Relaxed structures: P4/mmm FePd(001) on P-4m2 InGaP2(112) [zincblende (110)]

6 cells of FePd(001) on 1 of InGaP2(112), with [100] along [1-10]; the film is strained by +4.4% and −1.0% in the plane and −1.9% along its normal. The learned potential PET-MAD placed the film on the substrate, for up to three pairs of terminations. DFT then relaxed up to 6 Å on each side of the interface, with the rest of the substrate held and the rest of the film rigid, and the same atoms of each slab alone.

The interface (24 Fe, 11 Ga, 11 In, 22 P and 24 Pd atoms), relaxed in r2SCAN+rVV10:
92
Lattice="5.6352 0 0 0 8.0219 0 0 0 48" pbc="T T F"
P 4.179 1.657 6.521
P 3.953 5.893 6.676
In 5.257 3.819 7.184
Ga 5.234 7.747 7.25
In 2.818 1.778 8.697
P 1.402 7.706 8.74
Ga 2.808 5.791 8.773
P 1.413 3.874 8.918
P 4.22 5.732 10.72
Ga 5.616 3.798 10.841
In 5.619 7.838 10.846
P 4.183 1.892 10.87
P 1.409 3.742 12.736
Ga 2.818 1.822 12.821
In 2.818 5.833 12.821
P 1.409 7.925 12.906
P 4.226 1.762 14.741
In 0 3.854 14.826
Ga 0 7.865 14.826
P 4.226 5.945 14.911
P 1.409 7.805 16.747
In 2.818 1.875 16.831
Ga 2.818 5.886 16.831
P 1.409 3.966 16.916
Ga 0 3.906 18.837
P 4.226 5.826 18.752
In 0 7.917 18.837
P 4.226 1.987 18.922
Ga 2.818 1.927 20.842
P 1.409 3.846 20.757
In 2.818 5.938 20.842
P 1.409 0.007 20.927
P 4.207 1.867 22.791
Ga 5.58 7.972 22.777
In 0.045 3.927 22.888
P 4.271 6.026 22.921
P 1.327 7.892 24.65
Ga 2.852 6.09 24.796
In 2.843 1.901 24.945
P 1.552 4.096 24.921
In 0.507 7.165 26.892
Ga 0.695 4.181 27.111
P 3.458 6.595 27.134
P 3.59 1.821 27.375
Fe 2.241 0.267 28.687
Fe 4.737 0.274 28.75
Fe 2.165 5.541 28.731
Fe 4.788 5.487 28.684
Fe 2.144 2.967 28.793
Fe 4.961 2.971 28.768
Pd 0.664 6.93 30.433
Pd 0.695 1.555 30.483
Pd 0.695 4.261 30.52
Pd 3.5 1.572 30.626
Pd 3.513 4.248 30.644
Pd 3.483 6.91 30.617
Fe 2.05 0.225 32.368
Fe 4.943 0.225 32.369
Fe 2.052 2.902 32.379
Fe 4.949 2.899 32.378
Fe 2.051 5.59 32.38
Fe 4.943 5.597 32.376
Pd 0.678 1.569 34.205
Pd 3.495 1.569 34.205
Pd 0.678 4.243 34.205
Pd 3.495 4.243 34.205
Pd 0.678 6.917 34.205
Pd 3.495 6.917 34.205
Fe 2.087 0.232 36.031
Fe 4.904 0.232 36.031
Fe 2.087 2.906 36.031
Fe 4.904 2.906 36.031
Fe 2.087 5.58 36.031
Fe 4.904 5.58 36.031
Pd 0.678 1.569 37.856
Pd 3.495 1.569 37.856
Pd 0.678 4.243 37.856
Pd 3.495 4.243 37.856
Pd 0.678 6.917 37.856
Pd 3.495 6.917 37.856
Fe 2.087 0.232 39.682
Fe 4.904 0.232 39.682
Fe 2.087 2.906 39.682
Fe 4.904 2.906 39.682
Fe 2.087 5.58 39.682
Fe 4.904 5.58 39.682
Pd 0.678 1.569 41.508
Pd 3.495 1.569 41.508
Pd 0.678 4.243 41.508
Pd 3.495 4.243 41.508
Pd 0.678 6.917 41.508
Pd 3.495 6.917 41.508

The strained slab of P4/mmm FePd(001) alone (24 Fe and 24 Pd atoms), relaxed in r2SCAN+rVV10:
48
Lattice="5.6352 0 0 0 8.0219 0 0 0 25.92" pbc="T T F"
Fe 1.991 0.195 6.592
Fe 4.808 0.195 6.592
Fe 1.991 2.869 6.592
Fe 4.808 2.869 6.592
Fe 1.991 5.543 6.592
Fe 4.808 5.543 6.592
Pd 0.582 1.532 8.388
Pd 3.399 1.532 8.388
Pd 0.582 4.206 8.388
Pd 3.399 4.206 8.388
Pd 0.582 6.88 8.388
Pd 3.399 6.88 8.388
Fe 1.991 0.195 10.228
Fe 4.808 0.195 10.228
Fe 1.991 2.869 10.228
Fe 4.808 2.869 10.228
Fe 1.991 5.543 10.228
Fe 4.808 5.543 10.228
Pd 0.582 1.532 12.047
Pd 3.4 1.532 12.047
Pd 0.582 4.206 12.047
Pd 3.4 4.206 12.047
Pd 0.582 6.88 12.047
Pd 3.4 6.88 12.047
Fe 1.991 0.195 13.873
Fe 4.808 0.195 13.873
Fe 1.991 2.869 13.873
Fe 4.808 2.869 13.873
Fe 1.991 5.543 13.873
Fe 4.808 5.543 13.873
Pd 0.582 1.532 15.699
Pd 3.4 1.532 15.699
Pd 0.582 4.206 15.699
Pd 3.4 4.206 15.699
Pd 0.582 6.88 15.699
Pd 3.4 6.88 15.699
Fe 1.991 0.195 17.525
Fe 4.808 0.195 17.525
Fe 1.991 2.869 17.525
Fe 4.808 2.869 17.525
Fe 1.991 5.543 17.525
Fe 4.808 5.543 17.525
Pd 0.582 1.532 19.351
Pd 3.4 1.532 19.351
Pd 0.582 4.206 19.351
Pd 3.4 4.206 19.351
Pd 0.582 6.88 19.351
Pd 3.4 6.88 19.351
